Relaxed structures from a DFT study of these cases:
- tricarbonyl(trimethylenemethane)ruthenium adsorbed on a full inhibitor layer of aniline (bound by aniline → C6H6N* + H*; 4.5 per nm²) on bare C54-TiSi2(001)
- the reaction Ru(tmm)(CO)3 → Ru(CO)3* + tmm* (Ru(tmm)(CO)3 = tricarbonyl(trimethylenemethane)ruthenium) at a full inhibitor layer of aniline (bound by aniline → C6H6N* + H*; 4.5 per nm²) on bare C54-TiSi2(001)
- the reaction Ru(tmm)(CO)3 → Ru(tmm)(CO)2* + CO* (Ru(tmm)(CO)3 = tricarbonyl(trimethylenemethane)ruthenium) at a full inhibitor layer of aniline (bound by aniline → C6H6N* + H*; 4.5 per nm²) on bare C54-TiSi2(001)
- the reaction [C6H6N]* + Ru(tmm)(CO)3 → [C6H6N]Ru(tmm)(CO)2* + CO (Ru(tmm)(CO)3 = tricarbonyl(trimethylenemethane)ruthenium) at a full inhibitor layer of aniline (bound by aniline → C6H6N* + H*; 4.5 per nm²) on bare C54-TiSi2(001)
- tricarbonyl(trimethylenemethane)ruthenium adsorbed on a full inhibitor layer of aniline (bound by aniline → C6H6N* + H*; 4.5 per nm²), less one molecule per cell, on bare C54-TiSi2(001)
- the reaction Ru(tmm)(CO)3 → Ru(tmm)(CO)2* + CO* (Ru(tmm)(CO)3 = tricarbonyl(trimethylenemethane)ruthenium) at a full inhibitor layer of aniline (bound by aniline → C6H6N* + H*; 4.5 per nm²), less one molecule per cell, on bare C54-TiSi2(001)
- the reaction [C6H6N]* + Ru(tmm)(CO)3 → [C6H6N]Ru(tmm)(CO)2* + CO (Ru(tmm)(CO)3 = tricarbonyl(trimethylenemethane)ruthenium) at a full inhibitor layer of aniline (bound by aniline → C6H6N* + H*; 4.5 per nm²), less one molecule per cell, on bare C54-TiSi2(001)

They can include metastable forms and reference structures, such as a clean host or a free molecule. Learned potentials proposed many of the starting structures, and made any amorphous part.

A slab (C36H42N6Si64Ti32), relaxed in r2SCAN+rVV10 with the first 48 atoms held:
180
Lattice="12.5473 0 0 -1.763 12.492 0 0 0 27.5" pbc="T T F"
Si 4.962 0.254 6
Ti 2.242 0.781 6
Si 12.07 1.307 6
Si 9.447 1.816 6
Ti 6.727 2.342 6
Si 4.008 2.869 6
Si 1.384 3.377 6
Ti 11.212 3.904 6
Si 8.493 4.43 6
Si 5.869 4.939 6
Ti 3.15 5.465 6
Si 0.43 5.992 6
Si 10.354 6.5 6
Ti 7.634 7.027 6
Si 4.915 7.553 6
Si 2.292 8.062 6
Ti -0.428 8.588 6
Si 9.4 9.115 6
Si 6.776 9.623 6
Ti 4.057 10.15 6
Si 1.338 10.676 6
Si -1.286 11.184 6
Ti 8.542 11.711 6
Si 5.822 12.238 6
Ti 0 0 8.127
Si 9.828 0.527 8.127
Si 7.204 1.035 8.127
Ti 4.485 1.562 8.127
Si 1.765 2.088 8.127
Si 11.689 2.596 8.127
Ti 8.97 3.123 8.127
Si 6.25 3.65 8.127
Si 3.627 4.158 8.127
Ti 0.907 4.684 8.127
Si 10.735 5.211 8.127
Si 8.112 5.719 8.127
Ti 5.392 6.246 8.127
Si 2.673 6.773 8.127
Si 0.049 7.281 8.127
Ti 9.877 7.808 8.127
Si 7.158 8.334 8.127
Si 4.534 8.842 8.127
Ti 1.815 9.369 8.127
Si -0.905 9.896 8.127
Si 9.019 10.404 8.127
Ti 6.299 10.931 8.127
Si 3.58 11.457 8.127
Si 0.956 11.965 8.127
Si 3.565 0.486 10.278
Si 0.929 1.042 10.308
Ti 10.758 1.573 10.253
Si 8.07 2.066 10.269
Si 5.39 2.606 10.251
Ti 2.69 3.116 10.31
Si -0.004 3.608 10.275
Si 9.887 4.18 10.283
Ti 7.172 4.69 10.308
Si 4.438 5.223 10.259
Si 1.842 5.727 10.283
Ti -0.858 6.226 10.326
Si 8.952 6.743 10.282
Si 6.312 7.296 10.296
Ti 3.602 7.816 10.254
Si 0.916 8.302 10.297
Si 10.806 8.826 10.258
Ti 8.103 9.378 10.32
Si 5.405 9.84 10.273
Si 2.719 10.443 10.269
Ti 0.025 10.918 10.261
Si 9.859 11.474 10.283
Si 7.231 11.982 10.283
Ti 4.531 12.479 10.306
Si 11.073 0.286 12.35
Si 5.781 1.451 12.309
Si 3.194 1.701 12.343
Si 10.282 2.957 12.34
Si 7.703 3.269 12.321
Si 4.081 6.454 12.295
Si 11.141 7.657 12.342
Si 8.564 7.955 12.339
Si 3.14 9.248 12.308
Si 5.086 11.044 12.314
Ti 4.923 3.889 12.439
Si 2.361 4.48 12.424
Si -0.325 4.877 12.423
Si 0.546 9.554 12.351
Ti 10.337 10.132 12.418
Si -0.348 12.175 12.388
Si 6.586 5.933 12.473
Si 7.749 10.701 12.475
Ti 8.462 0.752 12.595
Ti 0.451 2.321 12.621
Ti 9.398 5.435 12.593
Ti 5.827 8.53 12.618
Ti 2.31 11.702 12.625
Ti 1.342 6.971 12.659
H 11.853 0.956 13.529
H -1.18 11.372 13.52
H 3.387 4.005 13.657
H 6.107 4.881 13.665
H 0.049 5.761 13.662
H 8.779 10.234 13.684
N 0.838 2.572 14.543
N 9.401 5.476 14.546
N 8.318 0.579 14.559
N 1.835 7.078 14.561
H 2.765 7.495 14.62
N 5.644 8.76 14.569
H 5.354 9.738 14.607
N 2.434 11.835 14.567
H 4.696 0.223 14.716
H 1.073 3.553 14.693
H 9.024 6.405 14.75
H 7.066 12.213 14.771
H 6.831 2.784 14.887
H 10.652 3.127 14.947
H 0.185 0.018 15.124
H 1.031 9.6 15.089
H 6.452 6.35 15.421
H -0.619 6.444 15.482
C 7.759 1.035 15.738
C 9.556 4.802 15.749
C 0.927 1.937 15.771
C 6.975 2.2 15.787
C 10.207 3.564 15.833
C 1.508 6.609 15.827
C 2.138 11.305 15.812
C 5.609 8.283 15.865
C 0.551 0.598 15.96
C 1.4 10.122 15.966
C 0.186 6.312 16.197
C 6.061 6.998 16.199
H 3.541 6.691 16.523
H 4.72 10.089 16.65
H 1.686 3.695 16.757
C 2.516 6.469 16.796
C 7.959 0.328 16.939
H 4.914 0.396 16.861
C 1.395 2.657 16.885
C 9.055 5.369 16.933
H 8.584 6.344 16.89
C 5.101 9.101 16.895
H 6.81 11.924 16.925
C 6.406 2.622 16.978
C 10.314 2.905 17.048
H 5.79 3.514 16.979
C 2.593 11.964 16.967
H 10.829 1.952 17.089
C 0.628 0.013 17.214
C 1.143 9.618 17.232
H 0.572 8.703 17.334
H -1.423 11.467 17.333
C -0.102 5.906 17.492
C 6.011 6.56 17.516
H 6.376 5.568 17.755
H 11.421 5.69 17.758
C 7.397 0.764 18.126
C 1.466 2.066 18.134
C 9.149 4.696 18.14
C 2.216 6.068 18.087
C 6.611 1.912 18.158
C 9.776 3.457 18.206
C 5.06 8.654 18.203
C 2.34 11.447 18.225
C 1.081 0.74 18.311
C 0.902 5.788 18.446
C 1.616 10.267 18.368
C 5.52 7.38 18.525
H 3.018 5.979 18.81
H 7.571 0.198 19.035
H 1.821 2.651 18.975
H 8.739 5.152 19.035
H 4.653 9.303 18.969
H 6.164 2.248 19.086
H 9.852 2.928 19.148
H 2.705 11.978 19.097
H 1.148 0.271 19.285
H 1.417 9.857 19.351
H 0.659 5.474 19.455
H 5.49 7.03 19.55

A slab (C43H48N6O3RuSi64Ti32), relaxed in r2SCAN+rVV10 with the first 48 atoms held:
197
Lattice="12.5473 0 0 -1.763 12.492 0 0 0 30" pbc="T T F"
Si 4.962 0.254 6
Ti 2.242 0.781 6
Si 12.07 1.307 6
Si 9.447 1.816 6
Ti 6.727 2.342 6
Si 4.008 2.869 6
Si 1.384 3.377 6
Ti 11.212 3.904 6
Si 8.493 4.43 6
Si 5.869 4.939 6
Ti 3.15 5.465 6
Si 0.43 5.992 6
Si 10.354 6.5 6
Ti 7.634 7.027 6
Si 4.915 7.553 6
Si 2.292 8.062 6
Ti -0.428 8.588 6
Si 9.4 9.115 6
Si 6.776 9.623 6
Ti 4.057 10.15 6
Si 1.338 10.676 6
Si -1.286 11.184 6
Ti 8.542 11.711 6
Si 5.822 12.238 6
Ti 0 0 8.127
Si 9.828 0.527 8.127
Si 7.204 1.035 8.127
Ti 4.485 1.562 8.127
Si 1.765 2.088 8.127
Si 11.689 2.596 8.127
Ti 8.97 3.123 8.127
Si 6.25 3.65 8.127
Si 3.627 4.158 8.127
Ti 0.907 4.684 8.127
Si 10.735 5.211 8.127
Si 8.112 5.719 8.127
Ti 5.392 6.246 8.127
Si 2.673 6.773 8.127
Si 0.049 7.281 8.127
Ti 9.877 7.808 8.127
Si 7.158 8.334 8.127
Si 4.534 8.842 8.127
Ti 1.815 9.369 8.127
Si -0.905 9.896 8.127
Si 9.019 10.404 8.127
Ti 6.299 10.931 8.127
Si 3.58 11.457 8.127
Si 0.956 11.965 8.127
Ti 10.746 1.581 10.247
Si 5.395 2.576 10.235
Si 4.433 5.246 10.246
Si 3.567 0.488 10.271
Si 0.911 1.035 10.291
Si 8.068 2.042 10.272
Ti 2.687 3.122 10.302
Si -0.006 3.617 10.26
Si 9.893 4.178 10.289
Ti 7.172 4.704 10.27
Si 1.824 5.748 10.276
Ti -0.868 6.235 10.284
Si 8.943 6.792 10.309
Si 6.319 7.308 10.287
Ti 3.597 7.858 10.284
Si 0.907 8.295 10.314
Si 10.828 8.823 10.273
Ti 8.116 9.381 10.316
Si 5.525 9.823 10.255
Si 2.589 10.447 10.269
Ti 0.018 10.919 10.26
Si 9.858 11.468 10.289
Ti 4.53 12.419 10.314
Si 7.193 11.968 10.395
Si 4.066 10.103 12.023
Si 5.804 1.386 12.256
Si 3.225 1.724 12.327
Si 7.619 3.305 12.264
Si -0.504 4.86 12.343
Si 4.048 6.454 12.276
Si 11.14 7.643 12.347
Si 0.761 9.566 12.339
Si 11.051 0.226 12.355
Si 10.238 2.935 12.359
Ti 4.935 3.869 12.396
Si 2.419 4.502 12.416
Si 6.554 5.924 12.414
Si 8.617 8.087 12.427
Si -0.368 12.228 12.35
Ti 10.389 10.175 12.451
Ti 0.479 2.323 12.557
Ti 9.352 5.427 12.586
Si 7.61 10.591 12.575
Ti 8.475 0.924 12.693
Ti 1.256 6.895 12.681
Ti 5.862 8.419 12.707
Ti 2.261 11.757 12.675
H 12.01 0.948 13.392
H -1.153 11.432 13.496
H 3.458 3.972 13.638
H 6.093 4.819 13.585
H 0.051 5.656 13.592
N 0.934 2.801 14.428
H 10.306 10.093 14.352
H 5.632 2.278 14.498
H 0.798 3.808 14.517
N 9.141 5.214 14.51
N 8.147 1.289 14.592
H 8.38 5.889 14.633
N 1.695 7.049 14.578
N 5.346 8.44 14.6
Si 8.773 9.737 14.595
N 2.537 11.774 14.598
H 4.948 0.066 14.725
H 2.682 7.299 14.674
H 5.025 9.41 14.665
H 9.108 1.191 14.934
H 11.08 3.455 15.108
H 1.396 0.246 15.172
H -0.885 6.916 15.195
H 0.874 9.753 15.171
H 5.924 5.911 15.256
H 9.789 7.513 15.364
C 6.051 2.19 15.493
O 11.255 0.85 15.605
H 8.031 7.614 15.626
C 7.362 1.707 15.656
C 1.352 2.346 15.666
C 8.97 8.168 15.652
O 5.569 11.221 15.695
C 9.431 4.683 15.755
C 1.161 6.803 15.831
C 5.19 7.852 15.843
C 2.303 11.218 15.844
C 1.532 0.985 15.953
C 10.487 3.783 15.953
C -0.224 6.764 16.041
C 1.391 10.169 16.031
C 5.566 6.519 16.08
C 9.093 12.372 16.07
C 6.597 11.095 16.185
H 4.247 2.893 16.399
H 1.425 4.33 16.487
C 5.259 2.545 16.574
H 11.032 9.725 16.579
C 1.557 3.276 16.699
H 7.856 5.76 16.746
H 3.068 6.58 16.774
H 4.288 9.58 16.771
Ru 8.354 10.843 16.846
H 5.444 0.033 16.85
C 8.686 5.081 16.88
C 2.002 6.6 16.935
C 4.663 8.58 16.93
C 7.843 1.634 16.975
C 9.14 8.776 17.024
C 2.97 11.723 16.976
H 8.861 1.309 17.145
C 1.821 0.581 17.245
C 10.796 3.338 17.231
C -0.737 6.558 17.311
C 1.153 9.67 17.303
C 10.223 9.658 17.296
H 11.629 2.661 17.366
C 5.484 5.972 17.355
H 0.443 8.867 17.434
H 5.788 4.944 17.502
H 10.739 6.529 17.454
H 0.148 12.016 17.46
H 7.162 8.206 17.647
C 5.745 2.427 17.871
C 8.042 8.782 17.893
C 1.882 2.866 17.98
C 7.048 1.974 18.057
C 9.001 4.634 18.149
C 1.483 6.405 18.202
C 4.609 8.033 18.201
C 2.726 11.217 18.24
C 1.999 1.51 18.267
C 10.071 3.765 18.338
H 10.505 9.842 18.326
C 0.107 6.384 18.404
C 5.036 6.729 18.432
C 1.809 10.187 18.417
C 8.199 11.629 18.616
H 5.114 2.677 18.716
H 2.022 3.612 18.754
H 8.181 9.024 18.939
H 8.403 4.967 18.991
H 2.165 6.266 19.034
H 4.209 8.634 19.009
H 7.461 1.89 19.056
H 3.254 11.64 19.088
H 2.237 1.173 19.269
H 10.333 3.414 19.329
H -0.309 6.224 19.391
H 4.996 6.298 19.425
H 1.608 9.781 19.401
O 8.057 12.187 19.604

A slab (C43H48N6O3RuSi64Ti32), relaxed in r2SCAN+rVV10 with the first 48 atoms held:
197
Lattice="12.5473 0 0 -1.763 12.492 0 0 0 30" pbc="T T F"
Si 4.962 0.254 6
Ti 2.242 0.781 6
Si 12.07 1.307 6
Si 9.447 1.816 6
Ti 6.727 2.342 6
Si 4.008 2.869 6
Si 1.384 3.377 6
Ti 11.212 3.904 6
Si 8.493 4.43 6
Si 5.869 4.939 6
Ti 3.15 5.465 6
Si 0.43 5.992 6
Si 10.354 6.5 6
Ti 7.634 7.027 6
Si 4.915 7.553 6
Si 2.292 8.062 6
Ti -0.428 8.588 6
Si 9.4 9.115 6
Si 6.776 9.623 6
Ti 4.057 10.15 6
Si 1.338 10.676 6
Si -1.286 11.184 6
Ti 8.542 11.711 6
Si 5.822 12.238 6
Ti 0 0 8.127
Si 9.828 0.527 8.127
Si 7.204 1.035 8.127
Ti 4.485 1.562 8.127
Si 1.765 2.088 8.127
Si 11.689 2.596 8.127
Ti 8.97 3.123 8.127
Si 6.25 3.65 8.127
Si 3.627 4.158 8.127
Ti 0.907 4.684 8.127
Si 10.735 5.211 8.127
Si 8.112 5.719 8.127
Ti 5.392 6.246 8.127
Si 2.673 6.773 8.127
Si 0.049 7.281 8.127
Ti 9.877 7.808 8.127
Si 7.158 8.334 8.127
Si 4.534 8.842 8.127
Ti 1.815 9.369 8.127
Si -0.905 9.896 8.127
Si 9.019 10.404 8.127
Ti 6.299 10.931 8.127
Si 3.58 11.457 8.127
Si 0.956 11.965 8.127
Si 0.963 1.021 10.233
Ti 10.783 1.548 10.25
Si 5.407 2.614 10.217
Si 9.894 4.161 10.244
Si 4.422 5.217 10.238
Si 5.371 9.849 10.237
Si 3.609 0.48 10.258
Si 8.081 2.038 10.291
Si 0.029 3.648 10.258
Si 1.778 5.748 10.322
Ti 11.63 6.28 10.261
Si 8.899 6.784 10.277
Si 6.288 7.285 10.26
Ti 3.565 7.84 10.298
Si 0.892 8.321 10.275
Si 10.763 8.887 10.335
Ti 8.08 9.37 10.294
Si 2.747 10.401 10.298
Ti 0.077 10.922 10.273
Si 9.852 11.459 10.31
Si 7.278 11.926 10.311
Ti 4.541 12.47 10.277
Ti 2.705 3.133 10.364
Ti 7.18 4.658 10.355
Si 5.888 1.485 12.249
Si -0.633 4.864 12.239
Si 3.308 1.665 12.323
Si 10.224 2.884 12.265
Si 4.014 6.424 12.251
Si 5.037 11.027 12.262
Si -0.328 12.316 12.324
Ti 0.485 2.331 12.398
Ti 4.985 3.884 12.395
Si 6.558 6.053 12.393
Si 11.37 7.769 12.372
Si 8.324 8.057 12.448
Si 0.642 9.526 12.368
Si 11.176 0.406 12.459
Ti 5.776 8.535 12.499
Ti 10.42 10.336 12.534
Ti 8.499 0.75 12.62
Si 7.779 3.281 12.582
Ti 9.321 5.524 12.578
Ti 1.322 6.956 12.643
Si 3.215 9.167 12.564
Si 7.544 10.537 12.569
Ti 2.37 11.676 12.589
Si 2.474 4.337 12.728
H 0.216 5.539 13.368
C 9.859 7.522 13.506
H -0.865 11.392 13.533
H 9.792 11.738 13.479
H 11.939 1.292 13.589
H 5.919 5.016 13.593
H 3.753 4.002 13.762
N 1.372 3.51 14.053
N 8.198 4.165 14.155
O 9.835 6.354 14.213
N 4.317 8.856 14.187
H 0.712 4.241 14.314
H 7.391 4.725 14.42
H 4.386 9.829 14.487
N 2.497 11.738 14.541
N 8.146 0.769 14.569
H 5.827 2.131 14.551
H 10.559 2.762 14.628
H 4.351 6.105 14.562
N 1.385 7.175 14.603
Ru 8.658 9.226 14.627
H 3.183 12.479 14.723
H 2.142 7.834 14.781
H 8.968 0.263 14.91
H 1.374 0.903 14.87
C 9.967 10.661 14.909
H 0.404 10.123 15.008
H 11.63 5.87 15.055
H 8.056 6.734 15.167
C 1.793 2.968 15.33
C 8.842 3.833 15.388
C 4.375 8.096 15.399
C 6.199 1.882 15.536
C 10.027 3.103 15.505
C 4.431 6.704 15.459
C 1.669 1.615 15.632
C 7.398 10.168 15.599
C 7.408 1.175 15.668
O 10.415 11.393 15.707
C 0.849 6.823 15.834
C 7.732 7.59 15.753
C 2.076 11.251 15.769
C -0.352 6.117 15.939
H 6.664 7.6 15.921
C 0.956 10.417 15.893
H 10.516 7.881 15.959
H 2.257 4.912 16.1
O 6.588 10.694 16.226
C 2.152 3.863 16.336
C 9.76 8.535 16.384
H 4.514 2.785 16.472
H 7.327 4.879 16.504
C 5.459 2.282 16.635
C 8.235 4.287 16.565
C 4.47 8.803 16.604
H 4.393 9.88 16.59
H 4.69 4.971 16.676
C 4.628 6.052 16.669
H 11.46 2.196 16.805
C 10.541 2.772 16.752
C 1.855 1.175 16.938
C 8.575 7.859 16.934
C 2.759 11.619 16.941
H 3.649 12.227 16.859
C 7.835 0.903 16.982
C 1.498 7.181 17.028
H 2.406 7.758 16.98
H 10.188 9.302 17.023
H 8.774 0.388 17.134
C 0.525 10.006 17.144
H 1.722 0.125 17.162
H 10.668 5.382 17.214
C 11.646 5.834 17.177
H -0.339 9.361 17.218
C 2.33 3.423 17.639
C 8.76 3.972 17.809
C 4.672 8.153 17.809
C 5.899 2.003 17.923
C 2.173 2.076 17.946
C 9.905 3.192 17.913
C 4.76 6.766 17.851
C 7.094 1.308 18.079
C 8.238 7.784 18.228
C 2.32 11.206 18.186
C 0.976 6.837 18.262
C 1.191 10.402 18.3
H 2.582 4.145 18.408
C -0.241 6.17 18.351
H 7.284 7.38 18.539
H 8.26 4.339 18.697
H 4.759 8.742 18.715
H 5.311 2.304 18.782
H 4.929 6.249 18.788
H 10.316 2.94 18.883
H 2.3 1.724 18.963
H 8.919 8.134 18.996
H 7.468 1.086 19.073
H 2.867 11.519 19.069
H 1.513 7.131 19.158
H -0.681 5.938 19.313
H 0.838 10.075 19.271

A slab (C36H42N6Si64Ti32), relaxed in r2SCAN+rVV10 with the first 48 atoms held:
180
Lattice="12.5473 0 0 -1.763 12.492 0 0 0 27.5" pbc="T T F"
Si 4.962 0.254 6
Ti 2.242 0.781 6
Si 12.07 1.307 6
Si 9.447 1.816 6
Ti 6.727 2.342 6
Si 4.008 2.869 6
Si 1.384 3.377 6
Ti 11.212 3.904 6
Si 8.493 4.43 6
Si 5.869 4.939 6
Ti 3.15 5.465 6
Si 0.43 5.992 6
Si 10.354 6.5 6
Ti 7.634 7.027 6
Si 4.915 7.553 6
Si 2.292 8.062 6
Ti -0.428 8.588 6
Si 9.4 9.115 6
Si 6.776 9.623 6
Ti 4.057 10.15 6
Si 1.338 10.676 6
Si -1.286 11.184 6
Ti 8.542 11.711 6
Si 5.822 12.238 6
Ti 0 0 8.127
Si 9.828 0.527 8.127
Si 7.204 1.035 8.127
Ti 4.485 1.562 8.127
Si 1.765 2.088 8.127
Si 11.689 2.596 8.127
Ti 8.97 3.123 8.127
Si 6.25 3.65 8.127
Si 3.627 4.158 8.127
Ti 0.907 4.684 8.127
Si 10.735 5.211 8.127
Si 8.112 5.719 8.127
Ti 5.392 6.246 8.127
Si 2.673 6.773 8.127
Si 0.049 7.281 8.127
Ti 9.877 7.808 8.127
Si 7.158 8.334 8.127
Si 4.534 8.842 8.127
Ti 1.815 9.369 8.127
Si -0.905 9.896 8.127
Si 9.019 10.404 8.127
Ti 6.299 10.931 8.127
Si 3.58 11.457 8.127
Si 0.956 11.965 8.127
Si 0.961 1.017 10.239
Si 5.42 2.6 10.237
Si 4.437 5.214 10.245
Ti 11.643 6.273 10.246
Si 6.32 7.294 10.247
Si 5.394 9.849 10.223
Si 3.606 0.474 10.26
Ti 10.785 1.537 10.278
Si 8.084 2.058 10.304
Si 0.023 3.644 10.291
Si 9.886 4.173 10.256
Si 1.784 5.75 10.309
Si 8.921 6.823 10.313
Ti 3.578 7.835 10.297
Si 0.885 8.299 10.274
Si 10.807 8.877 10.279
Ti 8.082 9.385 10.256
Si 2.731 10.392 10.299
Ti 0.066 10.901 10.289
Si 9.837 11.455 10.309
Si 7.26 11.948 10.296
Ti 4.53 12.486 10.27
Ti 2.704 3.126 10.358
Ti 7.2 4.677 10.382
Si 4.953 11.024 12.229
Si 5.822 1.448 12.295
Si 3.239 1.629 12.324
Si 10.224 2.886 12.278
Si -0.679 4.895 12.275
Si 3.948 6.407 12.264
Si 0.634 9.48 12.345
Si -0.407 12.262 12.34
Ti 0.437 2.259 12.426
Ti 4.963 3.866 12.407
Si 6.434 6.047 12.38
Si 11.095 7.64 12.364
Si 8.538 8.14 12.438
Si 7.51 10.604 12.419
Si 11.203 0.255 12.524
Ti 9.317 5.485 12.48
Ti 5.806 8.546 12.451
Ti 10.423 10.235 12.481
Ti 8.502 0.748 12.598
Si 7.793 3.308 12.591
Ti 1.271 6.944 12.628
Si 3.217 9.133 12.559
Ti 2.341 11.653 12.596
Si 2.439 4.297 12.708
H 0.191 5.537 13.399
H 5.879 4.964 13.624
H -0.926 11.339 13.58
H 9.74 11.508 13.64
H 11.825 1.248 13.66
H 3.712 3.973 13.756
N 1.341 3.5 14.051
N 8.308 4.417 14.129
N 4.383 8.881 14.155
H 0.688 4.239 14.307
H 7.461 4.922 14.387
H 4.423 9.863 14.425
N 8.288 0.544 14.565
H 10.777 3.261 14.607
H 4.23 6.157 14.647
N 1.377 7.179 14.599
N 2.438 11.66 14.56
H 6.129 2.12 14.79
H 2.27 7.616 14.821
H 3.164 12.349 14.783
H 7.264 12.371 14.798
H 1.406 0.919 14.918
H 11.344 6.516 14.902
H 0.215 10.202 14.917
C 1.813 2.995 15.32
C 8.909 4.027 15.37
C 4.622 8.158 15.359
C 10.166 3.432 15.482
C 4.552 6.769 15.48
C 7.616 0.869 15.725
C 1.726 1.647 15.655
C 6.478 1.698 15.725
C -0.646 6.593 15.829
C 0.709 6.962 15.791
C 0.764 10.416 15.826
C 1.964 11.141 15.754
H 2.284 4.964 16.019
C 2.218 3.917 16.285
H 5.076 9.981 16.412
C 8.194 4.287 16.545
H 7.221 4.763 16.478
C 5.016 8.9 16.484
C 10.667 3.059 16.724
H 4.802 5.065 16.739
C 4.875 6.145 16.679
H 4.917 2.622 16.846
H 11.648 2.598 16.779
C 5.806 2.003 16.896
H 3.601 11.911 16.914
C 8.038 0.362 16.972
C 1.996 1.237 16.957
H 10.211 6.092 17.032
C 11.258 6.368 17.036
C 1.379 7.112 17.021
H 2.414 7.439 17.022
C 0.256 10.007 17.049
C 2.661 11.374 16.951
H 7.155 12.219 17.006
H -0.674 9.45 17.076
H 1.899 0.19 17.213
C 2.48 3.506 17.583
C 5.33 8.273 17.678
C 8.704 3.931 17.783
C 5.269 6.886 17.785
C 2.361 2.163 17.926
C 9.94 3.302 17.88
C 7.369 0.685 18.142
C 6.247 1.509 18.119
C -0.604 6.485 18.24
C 0.736 6.862 18.219
C 0.934 10.288 18.232
C 2.151 10.957 18.169
H 2.761 4.245 18.325
H 5.628 8.875 18.528
H 8.123 4.137 18.674
H 5.523 6.393 18.715
H 10.339 3.019 18.847
H 2.556 1.834 18.939
H 5.715 1.746 19.033
H 7.732 0.288 19.084
H 1.284 6.984 19.148
H 2.709 11.168 19.075
H 11.436 6.294 19.178
H 0.528 9.963 19.182
